Relaxed structures: Pbcn FeAl3Si2(001) on Pnma Ni2Si(001)

3 cells of FeAl3Si2(001) on 6 of Ni2Si(001), with [010] along [1-10]; the film is strained by +3.8% and −3.2% in the plane and +0.3% along its normal. The learned potential PET-MAD placed the film on the substrate, for up to three pairs of terminations. DFT then relaxed up to 6 Å on each side of the interface, with the rest of the substrate held and the rest of the film rigid, and the same atoms of each slab alone.

The strained slab of Pbcn FeAl3Si2(001) alone (54 Al, 18 Fe and 36 Si atoms), relaxed in r2SCAN+rVV10:
108
Lattice="3.698 4.9128 0 -14.7919 9.8257 0 0 0 28" pbc="T T F"
Al -6.397 10.213 6.827
Al -9.161 8.092 6.983
Si -4.502 5.208 7.107
Al -1.837 2.45 8.235
Al -2.138 5.175 8.195
Al -6.906 5.769 8.156
Al -11.797 9.087 8.237
Al 0.923 4.405 8.309
Al -3.955 7.617 8.266
Al -8.905 10.953 8.262
Si -1.364 8.106 8.483
Si -7.127 8.294 8.482
Si -12.149 11.603 8.533
Si 3.528 4.894 8.618
Si -6.359 11.474 8.9
Fe -5.221 9.529 9.286
Fe 0.411 2.137 9.361
Fe -4.628 5.42 9.422
Fe -0.216 6.299 9.352
Fe -9.466 8.702 9.357
Fe -10.126 12.8 9.355
Si -0.74 4.07 10.177
Si -5.605 7.322 10.225
Si -2.925 9.199 10.215
Si -10.562 10.594 10.197
Al -3.27 3.551 10.313
Si 1.974 5.963 10.292
Si -7.965 12.538 10.312
Al 2.306 3.403 10.417
Al -2.592 6.581 10.382
Al -13.163 10.073 10.407
Al -8.106 6.797 10.471
Al -7.565 9.863 10.454
Al 0.276 2.106 11.676
Al -4.599 5.331 11.704
Al -0.314 6.212 11.667
Al -9.592 8.615 11.686
Al -5.224 9.451 11.66
Al -10.228 12.742 11.685
Al 1.963 5.694 12.93
Al -2.968 8.969 12.93
Al -7.898 12.244 12.93
Al -1.047 3.935 12.953
Al -5.978 7.21 12.953
Al -10.909 10.485 12.953
Si 2.323 3.154 13.094
Si -2.608 6.429 13.094
Si -7.539 9.704 13.094
Si -3.613 3.414 13.164
Si -8.544 6.689 13.164
Si -13.475 9.964 13.164
Fe 0.238 2.041 14.021
Fe -4.692 5.316 14.021
Fe -0.373 6.137 14.021
Fe -9.623 8.592 14.021
Fe -5.304 9.412 14.021
Fe -10.234 12.688 14.021
Si -1.99 2.342 14.943
Si 0.704 4.23 14.883
Si -6.921 5.617 14.943
Si -4.227 7.505 14.883
Si -11.851 8.892 14.943
Si -9.157 10.781 14.883
Al 3.262 4.75 15.088
Al -2.348 4.882 15.114
Al -1.669 8.025 15.088
Al -7.279 8.157 15.114
Al -6.6 11.301 15.088
Al -12.209 11.432 15.114
Al 0.298 2.094 16.381
Al -4.633 5.369 16.381
Al -0.308 6.169 16.351
Al -9.564 8.644 16.381
Al -5.238 9.444 16.351
Al -10.169 12.719 16.351
Al -2.016 2.622 17.604
Al -6.946 5.897 17.604
Al -11.877 9.172 17.604
Al 1.048 4.357 17.684
Al -3.883 7.632 17.684
Al -8.813 10.907 17.684
Si 3.626 4.869 17.85
Si -2.317 5.169 17.817
Si -1.304 8.145 17.85
Si -7.247 8.444 17.817
Si -6.235 11.42 17.85
Si -12.178 11.72 17.817
Fe -0.224 6.269 18.647
Fe -5.155 9.544 18.647
Fe -10.086 12.819 18.647
Fe 0.363 2.182 18.706
Fe -4.567 5.458 18.706
Fe -9.498 8.733 18.706
Si -0.757 4.028 19.515
Si 2.1 5.944 19.534
Si -5.688 7.303 19.515
Si -2.83 9.219 19.534
Si -10.619 10.578 19.515
Si -7.761 12.494 19.534
Al -3.35 3.62 19.805
Al -8.281 6.895 19.805
Al -13.212 10.17 19.805
Al 2.384 3.362 19.862
Al -2.547 6.637 19.862
Al -7.477 9.912 19.862
Al -0.027 6.023 21.057
Al -4.957 9.298 21.057
Al -9.888 12.573 21.057
